Tetragonal Ba2Ca2P2O from first principles

This crystal was built from Ba2Sr2P2O (I4/mmm; itself a constructed crystal) by replacing Sr by Ca.

Method
We optimised the atoms and lattice with plane-wave HSE06 in VASP, keeping the symmetry. We then ran TASK (GPAW) on the result. For comparison we relaxed it with r2SCAN (VASP) and the machine-learned potential SevenNet-0.

Computing times, on virtual CPUs of a shared AMD EPYC server
Method | k-points | One run
HSE06 (VASP) | 3×3×3 | not given
r2SCAN (VASP) | 5×5×5 | not given
TASK (GPAW) | 5×5×5 | 9.9 min on 4 CPUs
LMBJ (VASP) | 5×5×5 | not given
B3PW91 (VASP) | 3×3×3 | not given
SevenNet-0 | n/a | under 1 s on 1 CPU
One run is the wall time to compute the 7-atom cell from scratch, at fixed geometry with those k-points, plus any analysis of its bands, orbitals and charges, which differs between methods. Semilocal runs correct the energies, forces and stresses of HSE06 (VASP) for a coarse k-mesh, and a single run's time leaves them out.

The formation energy's elemental references include orthorhombic P. The HSE06 k-mesh is coarse, which can put its gap about 0.1 eV off.

Properties
Property | HSE06 | r2SCAN | SevenNet-0 | TASK
Band gap (eV) | 1.22 | 0.84 | n/a | 1.55
Formation energy (eV/atom) | −1.780 | −1.909 | −1.684 | n/a
Volume per atom (Å³) | 25.71 | 25.83 | 25.94 | n/a
Bulk modulus (GPa) | 54 | 53 | 50 | n/a
Harmonic-mean electron mass (m_e) | n/a | 0.259 | n/a | n/a
Harmonic-mean hole mass (m_e) | n/a | 0.34 | n/a | n/a
Shear modulus (GPa) | 36 | 35 | 21 | n/a
Debye temperature from elasticity (K) | 335 | 332 | 261 | n/a

In HSE06 the gap is direct. PBEsol in the program Quantum ESPRESSO disagrees on the band gap, giving 0.38 eV. WC in the program ABINIT disagrees on the band gap, giving 0.43 eV.

Stability
At 0 K, PBEsol in the program Quantum ESPRESSO finds no imaginary vibration at the zone centre.

Structure
Tetragonal, I4/mmm (No. 139), with a = 4.646 Å, c = 16.671 Å
O 2a (0, 0, 0)
P 4e (0, 0, 0.3753)
Ca 4c (0, 1/2, 0)
Ba 4e (0, 0, 0.1701)

Ba has 1 O at 2.83 and 5 P at 3.37 to 3.42 Å; Ca has 2 O at 2.32 and 4 P at 3.12 Å.